Relaxed structures from a DFT study of Sn on Ga's site at the antiphase boundary on (110) in GaP (F-43m); after sliding sideways from the ideal structure

They can include metastable forms, forms that only their symmetry keeps from distorting, and reference structures, such as a clean host or a free molecule. Many lattices were held, and may come from another functional. Learned potentials proposed many of the starting structures, and made any amorphous part.

A periodic cell with the fault and a point defect at one site (107 Ga, 108 P and 1 Sn atoms, charge +1), relaxed in r2SCAN:
216
Lattice="0 10.9329 0 -11.5961 0 0 0 0 34.8195" pbc="T T T"
Ga -9.662 2.946 0.933
Ga -5.799 2.938 0.937
Ga -1.935 2.946 0.934
P -7.728 4.305 0.927
P -3.87 4.305 0.927
P -0.001 4.307 0.93
Ga -9.66 8.411 0.936
Ga -5.799 8.412 0.938
Ga -1.937 8.411 0.936
P -7.731 9.777 0.93
P -3.866 9.777 0.93
P -0.001 9.773 0.917
Ga -7.726 0.207 2.846
Ga -3.87 0.207 2.846
Ga 0 0.233 2.806
Ga -7.72 5.674 2.838
Ga -3.876 5.674 2.838
Ga 0 5.678 2.841
P -9.658 1.579 2.89
P -5.798 1.576 2.894
P -1.939 1.579 2.891
P -9.657 7.032 2.881
P -5.798 7.05 2.89
P -1.94 7.033 2.881
P 0 9.714 4.68
Ga -9.655 2.994 4.79
Ga -5.798 2.957 4.823
Ga -1.941 2.994 4.79
P -7.719 4.332 4.775
P -3.876 4.333 4.775
P 0 4.331 4.777
Ga -9.625 8.39 4.818
Ga -5.798 8.419 4.83
Ga -1.97 8.39 4.818
P -7.727 9.789 4.779
P -3.868 9.789 4.779
Sn -11.595 0.062 6.818
Ga -7.696 0.071 6.8
Ga -3.899 0.071 6.8
P -5.798 1.519 6.759
P -9.572 1.582 6.758
P -2.023 1.581 6.758
Ga -7.723 5.551 6.797
Ga -3.872 5.551 6.797
Ga 0 5.55 6.798
P -9.663 6.966 6.756
P -5.798 6.977 6.758
P -1.933 6.966 6.757
P -9.654 2.613 8.71
P -5.797 2.591 8.693
P -1.94 2.613 8.71
Ga -7.715 4.027 8.66
Ga -3.879 4.027 8.661
Ga 0.001 4.025 8.655
P -9.631 8.028 8.695
P -1.965 8.028 8.695
P -5.798 8.053 8.689
Ga -7.718 9.482 8.661
Ga -3.877 9.482 8.662
Ga 0 9.341 8.821
Ga -9.645 1.143 10.627
Ga -5.798 1.144 10.62
Ga -1.949 1.142 10.626
Ga -9.654 6.59 10.639
Ga -5.798 6.615 10.626
Ga -1.941 6.59 10.638
P -7.721 5.245 10.675
P -3.875 5.245 10.675
P 0 5.246 10.67
P -7.726 10.71 10.67
P -3.869 10.71 10.669
P 0.001 10.729 10.698
P -9.662 2.524 12.552
P -5.797 2.519 12.552
P -1.933 2.524 12.552
Ga -7.726 3.886 12.601
Ga -3.869 3.886 12.601
Ga 0.001 3.887 12.597
P -9.662 7.991 12.552
P -5.798 7.993 12.554
P -1.933 7.991 12.552
Ga -7.729 9.356 12.601
Ga -3.866 9.356 12.601
Ga 0.001 9.351 12.619
Ga -9.661 1.156 14.504
Ga -5.797 1.154 14.503
Ga -1.934 1.156 14.504
P -7.729 5.257 14.512
P -3.865 5.257 14.512
P 0.001 5.257 14.51
Ga -9.662 6.62 14.503
Ga -5.797 6.622 14.502
Ga -1.933 6.62 14.503
P -7.731 10.724 14.513
P -3.864 10.724 14.513
P 0.001 10.727 14.521
P -9.663 2.524 16.435
P -5.798 2.523 16.435
P -1.932 2.524 16.435
Ga -7.73 3.889 16.441
Ga -3.865 3.889 16.441
Ga 0 3.889 16.44
P -9.663 7.989 16.435
P -5.798 7.989 16.435
P -1.932 7.989 16.435
Ga -7.73 9.354 16.441
Ga -3.865 9.354 16.441
Ga 0 9.354 16.446
Ga -9.663 1.155 18.379
Ga -5.798 1.155 18.379
Ga -1.933 1.155 18.379
P -7.73 5.258 18.358
P -3.865 5.258 18.358
P 0 5.258 18.357
Ga -9.663 6.621 18.38
Ga -5.798 6.622 18.38
Ga -1.933 6.621 18.38
P -7.731 10.724 18.357
P -3.865 10.724 18.357
P 0 10.725 18.36
P -9.663 2.524 20.317
P -5.798 2.523 20.317
P -1.933 2.524 20.317
Ga -7.73 3.888 20.281
Ga -3.866 3.888 20.281
Ga 0 3.888 20.28
P -9.663 7.99 20.317
P -5.798 7.99 20.317
P -1.933 7.99 20.317
Ga -7.731 9.355 20.281
Ga -3.865 9.355 20.281
Ga 0 9.354 20.282
P -7.731 5.248 22.197
P -3.866 5.248 22.198
P 0 5.248 22.197
P -7.731 10.714 22.197
P -3.866 10.714 22.198
P 0 10.714 22.198
Ga -9.664 1.139 22.253
Ga -5.798 1.139 22.253
Ga -1.933 1.139 22.253
Ga -9.664 6.605 22.253
Ga -5.798 6.605 22.253
Ga -1.933 6.605 22.253
P -9.664 2.593 24.168
P -5.799 2.593 24.168
P -1.934 2.593 24.168
Ga -7.732 4.009 24.208
Ga -3.867 4.009 24.208
Ga -0.001 4.009 24.207
P -9.664 8.06 24.168
P -5.799 8.06 24.168
P -1.934 8.06 24.168
Ga -7.732 9.476 24.208
Ga -3.866 9.476 24.208
Ga -0.001 9.476 24.207
Ga -0.001 0.09 26.049
Ga -0.001 5.556 26.05
Ga -7.732 0.09 26.05
Ga -3.867 0.09 26.05
P -9.665 1.506 26.091
P -5.799 1.506 26.091
P -1.934 1.506 26.091
Ga -7.732 5.556 26.05
Ga -3.867 5.556 26.05
P -9.665 6.973 26.091
P -5.799 6.973 26.091
P -1.934 6.973 26.091
Ga -9.665 2.961 28.004
Ga -5.799 2.96 28.005
Ga -1.934 2.961 28.004
Ga -9.665 8.427 28.004
Ga -5.799 8.427 28.005
Ga -1.934 8.427 28.004
P -7.732 4.318 28.061
P -3.867 4.318 28.061
P -0.001 4.318 28.062
P -7.732 9.785 28.062
P -3.867 9.785 28.062
P -0.001 9.785 28.06
P -9.665 1.577 29.942
P -5.799 1.576 29.942
P -1.934 1.577 29.942
P -9.664 7.042 29.942
P -5.799 7.043 29.942
P -1.934 7.042 29.942
Ga -7.732 0.212 29.978
Ga -3.866 0.212 29.978
Ga -0.001 0.212 29.975
Ga -7.732 5.678 29.977
Ga -3.867 5.678 29.978
Ga -0.001 5.678 29.978
Ga -9.664 2.946 31.878
Ga -5.799 2.945 31.879
Ga -1.934 2.946 31.878
P -7.731 4.309 31.902
P -3.867 4.309 31.902
P -0.001 4.309 31.903
Ga -9.664 8.41 31.878
Ga -5.799 8.411 31.879
Ga -1.934 8.41 31.879
P -7.732 9.774 31.902
P -3.866 9.774 31.903
P -0.001 9.773 31.898
Ga -7.732 0.211 33.818
Ga -3.866 0.211 33.818
Ga -0.001 0.212 33.809
P -9.664 1.577 33.823
P -5.799 1.574 33.823
P -1.934 1.577 33.824
Ga -7.73 5.677 33.819
Ga -3.868 5.677 33.819
Ga -0.001 5.678 33.82
P -9.664 7.043 33.825
P -5.799 7.045 33.826
P -1.934 7.043 33.825

A periodic cell with the fault and a point defect at one site (107 Ga, 108 P and 1 Sn atoms, charge +1), relaxed in r2SCAN:
216
Lattice="0 10.9329 0 -11.5961 0 0 0 0 34.8195" pbc="T T T"
Ga -5.795 2.939 0.939
Ga -1.939 2.939 0.939
Ga -9.665 2.962 0.89
P -7.727 4.31 0.924
P -3.867 4.307 0.931
P -0.007 4.31 0.924
Ga -9.665 8.408 0.936
Ga -5.79 8.405 0.932
Ga -1.945 8.406 0.932
P -7.726 9.764 0.92
P -3.867 9.78 0.927
P -0.008 9.764 0.92
Ga -7.694 0.171 2.847
Ga -0.041 0.171 2.846
P -9.665 1.508 2.793
Ga -7.723 5.71 2.812
Ga -3.867 5.671 2.848
Ga -0.011 5.709 2.812
Ga -3.867 0.197 2.855
P -5.795 1.575 2.894
P -1.939 1.575 2.895
P -9.665 7.052 2.897
P -5.788 7.055 2.893
P -1.947 7.055 2.893
Sn -9.666 2.949 4.845
Ga -5.762 2.934 4.84
Ga -1.974 2.934 4.84
P -3.868 4.331 4.788
P -7.633 4.398 4.783
P -0.103 4.398 4.783
Ga -9.665 8.422 4.842
Ga -5.795 8.421 4.842
Ga -1.94 8.421 4.843
P -7.731 9.781 4.788
P -3.867 9.787 4.788
P -0.003 9.781 4.789
Ga -7.685 0.048 6.82
Ga -0.05 0.048 6.82
Ga -3.868 0.078 6.809
P -5.795 1.508 6.769
P -1.941 1.508 6.769
Ga -7.724 5.579 6.846
Ga -3.868 5.552 6.815
Ga -0.011 5.579 6.846
P -9.666 6.981 6.768
P -5.791 6.984 6.774
P -1.944 6.984 6.775
P -9.666 1.42 6.871
P -9.665 2.597 8.733
P -5.797 2.59 8.696
P -1.938 2.589 8.697
Ga -7.723 4.007 8.67
Ga -3.867 4.012 8.662
Ga -0.012 4.006 8.67
P -9.666 8.059 8.698
P -5.79 8.056 8.706
P -1.945 8.056 8.706
Ga -7.724 9.461 8.682
Ga -3.867 9.484 8.668
Ga -0.011 9.461 8.682
Ga -5.799 1.141 10.627
Ga -1.936 1.141 10.628
Ga -9.665 6.606 10.625
Ga -5.795 6.603 10.629
Ga -1.939 6.603 10.628
Ga -9.665 1.132 10.652
P -7.732 5.248 10.671
P -3.867 5.242 10.672
P -0.002 5.248 10.671
P -7.73 10.714 10.674
P -3.867 10.717 10.673
P -0.004 10.714 10.674
P -9.664 2.528 12.563
P -5.8 2.525 12.553
P -1.933 2.525 12.553
Ga -7.73 3.891 12.599
Ga -3.866 3.888 12.6
Ga -0.003 3.891 12.599
P -9.664 7.991 12.55
P -5.798 7.99 12.552
P -1.935 7.99 12.552
Ga -7.731 9.354 12.6
Ga -3.867 9.357 12.598
Ga -0.002 9.354 12.6
Ga -9.664 1.155 14.508
Ga -5.799 1.156 14.501
Ga -1.933 1.156 14.502
P -7.731 5.26 14.512
P -3.866 5.259 14.512
P -0.001 5.26 14.512
Ga -9.664 6.623 14.5
Ga -5.798 6.623 14.502
Ga -1.934 6.623 14.501
P -7.731 10.725 14.513
P -3.866 10.726 14.512
P 0 10.725 14.513
P -9.663 2.526 16.437
P -5.798 2.525 16.434
P -1.932 2.525 16.434
Ga -7.73 3.891 16.439
Ga -3.865 3.89 16.439
Ga 0 3.891 16.439
P -9.663 7.991 16.434
P -5.798 7.992 16.434
P -1.933 7.992 16.434
Ga -7.73 9.356 16.44
Ga -3.865 9.357 16.439
Ga 0 9.356 16.44
Ga -9.663 1.157 18.378
Ga -5.798 1.157 18.377
Ga -1.932 1.157 18.377
P -7.73 5.261 18.356
P -3.865 5.26 18.356
P 0 5.261 18.356
Ga -9.663 6.624 18.376
Ga -5.797 6.624 18.377
Ga -1.933 6.624 18.377
P -7.73 10.727 18.357
P -3.865 10.727 18.356
P 0 10.727 18.357
P -9.663 2.526 20.317
P -5.798 2.526 20.316
P -1.932 2.526 20.316
Ga -7.73 3.89 20.278
Ga -3.865 3.89 20.278
Ga 0 3.89 20.277
P -9.663 7.992 20.316
P -5.797 7.992 20.316
P -1.933 7.992 20.316
Ga -7.73 9.356 20.278
Ga -3.865 9.357 20.278
Ga 0 9.356 20.278
Ga -9.663 1.14 22.249
Ga -5.798 1.14 22.25
Ga -1.932 1.14 22.25
P -7.73 5.25 22.195
P -3.865 5.249 22.196
P 0 5.25 22.195
Ga -9.663 6.606 22.249
Ga -5.798 6.607 22.249
Ga -1.932 6.607 22.249
P -7.73 10.716 22.195
P -3.865 10.716 22.196
P 0 10.716 22.195
P -9.663 2.594 24.164
P -5.798 2.594 24.166
P -1.932 2.594 24.166
Ga -7.73 4.01 24.203
Ga -3.865 4.01 24.204
Ga 0 4.01 24.203
P -9.663 8.06 24.165
P -5.797 8.061 24.165
P -1.932 8.061 24.165
Ga -7.73 9.476 24.203
Ga -3.865 9.476 24.204
Ga 0.001 9.476 24.203
Ga -7.73 0.09 26.045
Ga -3.865 0.09 26.046
Ga 0 0.09 26.045
Ga -7.73 5.557 26.045
Ga -3.865 5.556 26.046
Ga 0 5.557 26.045
P -9.663 1.506 26.086
P -5.798 1.506 26.088
P -1.932 1.506 26.088
P -9.663 6.973 26.088
P -5.797 6.973 26.088
P -1.932 6.973 26.088
Ga -9.663 2.961 27.995
Ga -5.798 2.96 28
Ga -1.932 2.96 28
Ga -9.663 8.427 28
Ga -5.797 8.427 27.999
Ga -1.933 8.427 27.999
P -7.73 4.318 28.058
P -3.865 4.318 28.058
P 0 4.318 28.057
P -7.73 9.784 28.057
P -3.865 9.785 28.058
P 0 9.784 28.057
P -9.663 1.574 29.932
P -5.798 1.575 29.939
P -1.932 1.575 29.939
P -9.664 7.043 29.94
P -5.797 7.042 29.939
P -1.934 7.042 29.939
Ga -7.73 0.21 29.972
Ga -3.865 0.211 29.974
Ga -0.001 0.21 29.972
Ga -7.73 5.679 29.972
Ga -3.865 5.677 29.973
Ga -0.001 5.679 29.972
Ga -9.664 2.945 31.862
Ga -5.799 2.943 31.874
Ga -1.933 2.943 31.874
P -7.731 4.308 31.897
P -3.866 4.305 31.898
P -0.001 4.308 31.897
Ga -9.664 8.411 31.876
Ga -5.797 8.41 31.875
Ga -1.935 8.41 31.875
P -7.73 9.773 31.899
P -3.866 9.775 31.9
P -0.002 9.773 31.899
Ga -7.728 0.209 33.814
Ga -3.867 0.212 33.816
Ga -0.005 0.209 33.814
P -9.665 1.572 33.805
P -5.799 1.578 33.823
P -1.934 1.578 33.824
Ga -7.73 5.679 33.81
Ga -3.866 5.67 33.815
Ga -0.003 5.679 33.809
P -9.664 7.042 33.824
P -5.795 7.04 33.82
P -1.937 7.039 33.82

A periodic cell with the fault and a point defect at one site (107 Ga, 108 P and 1 Sn atoms, charge +1), relaxed in r2SCAN:
216
Lattice="0 10.9329 0 -11.5961 0 0 0 0 34.8195" pbc="T T T"
P -0.002 9.699 0.828
Ga -5.799 2.936 0.943
Ga -9.654 2.974 0.909
Ga -1.945 2.974 0.909
P -7.719 4.32 0.93
P -3.879 4.32 0.929
P -0.002 4.315 0.935
Ga -9.625 8.369 0.939
Ga -5.799 8.396 0.947
Ga -1.974 8.368 0.938
P -7.728 9.773 0.93
P -3.871 9.773 0.93
Ga -7.694 0.18 2.863
Ga -3.906 0.181 2.863
Sn -0.002 0.201 2.863
P -5.8 1.585 2.905
P -9.565 1.652 2.906
P -2.034 1.651 2.905
Ga -7.727 5.671 2.863
Ga -3.875 5.671 2.863
Ga -0.003 5.672 2.864
P -9.664 7.037 2.903
P -5.801 7.046 2.904
P -1.938 7.037 2.903
P -7.722 4.332 4.798
P -3.881 4.332 4.798
P -0.004 4.326 4.794
P -7.73 9.787 4.798
P -3.873 9.787 4.798
Ga -9.656 2.992 4.893
Ga -5.801 2.954 4.858
Ga -1.947 2.992 4.893
Ga -9.626 8.386 4.861
Ga -5.802 8.416 4.852
Ga -1.978 8.386 4.861
P -0.004 9.712 4.902
Ga -7.73 0.087 6.82
Ga -3.874 0.087 6.82
P -9.661 1.512 6.778
P -5.802 1.508 6.772
P -1.943 1.512 6.778
Ga -7.722 5.552 6.825
Ga -3.882 5.552 6.825
Ga -0.004 5.552 6.821
P -9.661 6.961 6.781
P -5.802 6.981 6.775
P -1.943 6.961 6.781
Ga -0.004 0.114 6.868
P -9.665 2.597 8.703
P -5.802 2.588 8.7
P -1.938 2.597 8.703
Ga -7.729 4.009 8.668
Ga -3.875 4.009 8.668
Ga -0.004 4.011 8.667
P -9.664 8.06 8.697
P -5.802 8.064 8.699
P -1.939 8.06 8.697
Ga -7.734 9.479 8.666
Ga -3.87 9.478 8.666
Ga -0.003 9.468 8.684
Ga -9.666 1.141 10.626
Ga -5.801 1.138 10.625
Ga -1.937 1.141 10.626
Ga -9.666 6.607 10.624
Ga -5.801 6.609 10.623
Ga -1.937 6.607 10.624
P -7.733 5.251 10.67
P -3.87 5.251 10.67
P -0.003 5.251 10.669
P -7.735 10.716 10.67
P -3.868 10.716 10.67
P -0.003 10.717 10.678
P -5.8 2.526 12.549
P -9.666 2.527 12.55
P -1.935 2.527 12.551
Ga -7.733 3.891 12.594
Ga -3.868 3.891 12.594
Ga -0.003 3.891 12.594
P -9.666 7.992 12.551
P -5.8 7.993 12.55
P -1.935 7.992 12.55
Ga -7.733 9.357 12.595
Ga -3.868 9.357 12.595
Ga -0.002 9.355 12.6
Ga -9.664 1.157 14.497
Ga -5.799 1.157 14.496
Ga -1.934 1.157 14.497
P -7.732 5.259 14.51
P -3.867 5.259 14.51
P -0.001 5.259 14.51
Ga -9.664 6.622 14.497
Ga -5.799 6.623 14.497
Ga -1.934 6.623 14.497
P -7.732 10.726 14.509
P -3.866 10.726 14.509
P -0.001 10.727 14.512
P -9.663 2.524 16.432
P -5.798 2.524 16.431
P -1.933 2.524 16.432
Ga -7.731 3.89 16.435
Ga -3.866 3.89 16.435
Ga 0 3.889 16.435
P -9.664 7.99 16.432
P -5.798 7.991 16.432
P -1.933 7.99 16.432
Ga -7.731 9.356 16.435
Ga -3.865 9.356 16.434
Ga 0 9.356 16.436
Ga -9.662 1.156 18.373
Ga -5.797 1.156 18.372
Ga -1.932 1.156 18.373
P -7.729 5.259 18.354
P -3.864 5.259 18.354
P 0.001 5.259 18.354
Ga -9.662 6.622 18.372
Ga -5.797 6.623 18.372
Ga -1.932 6.622 18.372
P -7.73 10.725 18.354
P -3.864 10.725 18.354
P 0.001 10.725 18.354
P -9.661 2.524 20.313
P -5.796 2.524 20.313
P -1.93 2.524 20.313
Ga -11.594 3.888 20.273
Ga -7.728 3.888 20.273
Ga -3.863 3.888 20.273
P -9.661 7.99 20.313
P -5.796 7.991 20.313
P -1.93 7.99 20.313
Ga -11.594 9.354 20.273
Ga -7.729 9.355 20.273
Ga -3.863 9.355 20.273
Ga -9.66 1.138 22.245
Ga -5.795 1.138 22.245
Ga -1.929 1.138 22.245
P -11.593 5.248 22.192
P -7.727 5.248 22.192
P -3.862 5.248 22.192
Ga -9.66 6.605 22.245
Ga -5.795 6.605 22.245
Ga -1.929 6.605 22.245
P -11.593 10.714 22.191
P -7.727 10.714 22.192
P -3.862 10.714 22.192
P -9.659 2.593 24.162
P -5.794 2.592 24.162
P -1.929 2.593 24.162
Ga -11.592 4.008 24.2
Ga -7.727 4.008 24.199
Ga -3.862 4.008 24.199
P -9.66 8.059 24.162
P -5.794 8.059 24.162
P -1.929 8.059 24.162
Ga -11.592 9.475 24.198
Ga -7.727 9.475 24.2
Ga -3.862 9.475 24.2
Ga -11.592 0.09 26.038
Ga -7.727 0.089 26.041
Ga -3.861 0.089 26.041
Ga -11.592 5.555 26.041
Ga -7.726 5.555 26.041
Ga -3.862 5.555 26.041
P -9.659 1.506 26.085
P -5.794 1.505 26.086
P -1.929 1.506 26.085
P -9.659 6.971 26.085
P -5.794 6.972 26.085
P -1.929 6.971 26.085
Ga -9.659 2.961 27.994
Ga -5.794 2.959 27.995
Ga -1.929 2.961 27.994
Ga -9.659 8.425 27.994
Ga -5.794 8.426 27.995
Ga -1.93 8.425 27.994
P -11.592 9.782 28.049
P -11.592 4.318 28.056
P -7.726 4.318 28.055
P -3.862 4.318 28.055
P -7.727 9.783 28.055
P -3.861 9.783 28.056
P -9.661 1.575 29.935
P -5.795 1.573 29.935
P -1.93 1.575 29.934
P -9.66 7.041 29.936
P -5.795 7.043 29.937
P -1.93 7.041 29.936
Ga -11.593 0.211 29.957
Ga -7.728 0.21 29.968
Ga -3.862 0.21 29.969
Ga -11.593 5.676 29.97
Ga -7.726 5.676 29.969
Ga -3.864 5.676 29.969
Ga -9.66 2.945 31.867
Ga -5.797 2.937 31.871
Ga -1.933 2.945 31.867
P -11.595 4.306 31.899
P -7.726 4.304 31.895
P -3.867 4.304 31.895
Ga -9.658 8.408 31.87
Ga -5.797 8.411 31.871
Ga -1.935 8.408 31.87
P -11.595 9.77 31.881
P -7.729 9.775 31.898
P -3.864 9.775 31.898
Ga -7.726 0.205 33.815
Ga -3.87 0.205 33.815
Ga 0 0.229 33.77
P -9.658 1.578 33.82
P -5.798 1.576 33.825
P -1.938 1.578 33.82
Ga -7.72 5.671 33.809
Ga -3.877 5.671 33.809
Ga 0 5.673 33.814
P -9.657 7.031 33.813
P -5.798 7.048 33.82
P -1.94 7.031 33.813

A periodic cell with the fault and a point defect at one site (107 Ga, 108 P and 1 Sn atoms, charge +1), relaxed in r2SCAN:
216
Lattice="0 10.9329 0 -11.5961 0 0 0 0 34.8195" pbc="T T T"
P -3.867 4.316 0.942
P -7.63 4.382 0.942
P -0.103 4.382 0.942
P -7.731 9.765 0.942
P -3.867 9.774 0.942
P -0.003 9.765 0.942
Sn -9.665 2.935 0.96
Ga -5.759 2.911 0.96
Ga -1.974 2.911 0.96
Ga -9.665 8.403 0.959
Ga -5.793 8.402 0.959
Ga -1.941 8.402 0.959
Ga -7.692 0.168 2.882
Ga -3.868 0.196 2.874
Ga -0.044 0.168 2.882
P -5.796 1.574 2.916
P -1.94 1.574 2.916
Ga -7.723 5.707 2.914
Ga -3.868 5.67 2.881
Ga -0.013 5.707 2.914
P -9.666 7.049 2.912
P -5.789 7.054 2.916
P -1.948 7.054 2.916
P -9.666 1.498 3.014
P -7.729 4.317 4.802
P -3.869 4.318 4.799
P -0.009 4.317 4.802
P -7.729 9.774 4.811
P -3.869 9.79 4.803
P -0.009 9.774 4.811
Ga -9.667 2.977 4.907
Ga -5.796 2.955 4.863
Ga -1.942 2.955 4.863
Ga -9.667 8.422 4.865
Ga -5.791 8.422 4.869
Ga -1.946 8.422 4.869
Ga -7.73 0.089 6.823
Ga -3.869 0.089 6.821
Ga -0.008 0.089 6.823
P -9.667 1.503 6.788
P -5.801 1.507 6.774
P -1.937 1.507 6.774
Ga -7.733 5.555 6.824
Ga -3.869 5.55 6.821
Ga -0.005 5.555 6.824
P -9.667 6.97 6.773
P -5.799 6.969 6.775
P -1.939 6.969 6.775
P -9.667 2.594 8.707
P -5.802 2.593 8.698
P -1.936 2.593 8.698
Ga -7.734 4.009 8.667
Ga -3.869 4.007 8.665
Ga -0.005 4.008 8.667
P -9.667 8.059 8.696
P -5.801 8.059 8.697
P -1.937 8.059 8.697
Ga -7.734 9.474 8.665
Ga -3.869 9.476 8.664
Ga -0.004 9.474 8.665
Ga -9.667 1.138 10.626
Ga -5.801 1.139 10.62
Ga -1.936 1.139 10.62
Ga -9.666 6.607 10.621
Ga -5.8 6.607 10.621
Ga -1.936 6.607 10.621
P -3.868 5.249 10.668
P -7.733 5.25 10.669
P -0.003 5.25 10.669
P -7.734 10.714 10.669
P -3.868 10.715 10.668
P -0.003 10.714 10.669
P -9.665 2.526 12.55
P -5.8 2.526 12.547
P -1.935 2.526 12.547
P -9.665 7.992 12.548
P -5.8 7.992 12.548
P -1.935 7.992 12.548
Ga -7.732 3.89 12.592
Ga -3.867 3.89 12.591
Ga -0.002 3.89 12.592
Ga -7.733 9.356 12.592
Ga -3.867 9.357 12.592
Ga -0.002 9.356 12.592
Ga -9.664 1.157 14.495
Ga -5.799 1.157 14.493
Ga -1.934 1.157 14.493
P -7.732 5.26 14.507
P -3.866 5.26 14.507
P -0.001 5.26 14.507
Ga -9.664 6.624 14.493
Ga -5.799 6.624 14.493
Ga -1.934 6.624 14.493
P -7.732 10.727 14.507
P -3.866 10.727 14.507
P -0.001 10.727 14.507
P -9.663 2.526 16.43
P -5.798 2.526 16.429
P -1.933 2.526 16.429
Ga -7.731 3.891 16.431
Ga -3.866 3.891 16.431
Ga 0 3.891 16.431
P -9.664 7.992 16.429
P -5.798 7.992 16.429
P -1.933 7.992 16.429
Ga -7.731 9.357 16.431
Ga -3.866 9.358 16.431
Ga 0 9.357 16.431
Ga -9.663 1.158 18.369
Ga -5.797 1.158 18.368
Ga -1.932 1.158 18.368
P -7.73 5.261 18.351
P -3.865 5.261 18.351
P 0.001 5.261 18.351
Ga -9.663 6.624 18.368
Ga -5.797 6.624 18.368
Ga -1.932 6.624 18.368
P -7.73 10.727 18.351
P -3.865 10.727 18.351
P 0.001 10.727 18.351
P -9.662 2.527 20.31
P -5.797 2.527 20.31
P -1.931 2.527 20.31
Ga -11.595 3.891 20.27
Ga -7.729 3.891 20.269
Ga -3.864 3.891 20.27
P -9.662 7.994 20.311
P -5.797 7.993 20.31
P -1.931 7.993 20.31
Ga -11.595 9.358 20.27
Ga -7.729 9.358 20.27
Ga -3.864 9.358 20.27
Ga -9.662 1.142 22.24
Ga -5.796 1.142 22.241
Ga -1.931 1.142 22.241
P -11.594 5.251 22.19
P -7.729 5.251 22.19
P -3.864 5.251 22.19
Ga -9.662 6.608 22.241
Ga -5.796 6.608 22.241
Ga -1.931 6.608 22.241
P -11.594 10.718 22.19
P -7.729 10.718 22.19
P -3.864 10.718 22.19
P -9.661 2.596 24.158
P -5.796 2.596 24.161
P -1.931 2.596 24.161
Ga -11.594 4.011 24.195
Ga -7.728 4.011 24.195
Ga -3.863 4.011 24.196
P -9.661 8.062 24.16
P -5.795 8.062 24.16
P -1.931 8.062 24.16
Ga -11.594 9.477 24.195
Ga -7.728 9.477 24.195
Ga -3.863 9.478 24.196
Ga -11.594 0.09 26.037
Ga -7.727 0.09 26.037
Ga -3.863 0.091 26.039
Ga -11.594 5.559 26.038
Ga -7.728 5.559 26.038
Ga -3.863 5.558 26.038
P -9.661 1.506 26.079
P -5.795 1.507 26.083
P -1.93 1.507 26.083
P -9.661 6.974 26.083
P -5.795 6.975 26.083
P -1.93 6.974 26.083
Ga -9.661 2.963 27.982
Ga -5.795 2.961 27.992
Ga -1.93 2.961 27.992
Ga -9.661 8.427 27.992
Ga -5.794 8.427 27.992
Ga -1.931 8.427 27.992
P -11.594 4.319 28.052
P -7.728 4.319 28.052
P -3.863 4.318 28.053
P -11.594 9.784 28.053
P -7.728 9.784 28.053
P -3.863 9.786 28.055
P -9.662 1.571 29.92
P -5.796 1.578 29.935
P -1.931 1.578 29.935
P -9.662 7.042 29.935
P -5.793 7.04 29.934
P -1.933 7.04 29.934
Ga -7.724 0.21 29.966
Ga -3.863 0.212 29.968
Ga -0.003 0.21 29.966
Ga -7.727 5.679 29.964
Ga -3.864 5.673 29.967
Ga 0 5.679 29.964
Ga -9.663 2.962 31.828
Ga -5.792 2.939 31.873
Ga -1.937 2.938 31.873
P -7.724 4.308 31.896
P -3.865 4.308 31.9
P -0.005 4.308 31.896
Ga -9.662 8.405 31.872
Ga -5.787 8.406 31.868
Ga -1.941 8.406 31.868
P -7.725 9.764 31.889
P -3.864 9.779 31.897
P -0.004 9.764 31.889
P -9.664 1.501 33.727
Ga -7.689 0.168 33.818
Ga -3.866 0.196 33.827
Ga -0.042 0.168 33.818
P -5.793 1.575 33.826
P -1.938 1.575 33.826
Ga -7.721 5.705 33.787
Ga -3.866 5.669 33.82
Ga -0.01 5.706 33.787
P -9.664 7.049 33.83
P -5.787 7.053 33.825
P -1.945 7.053 33.825
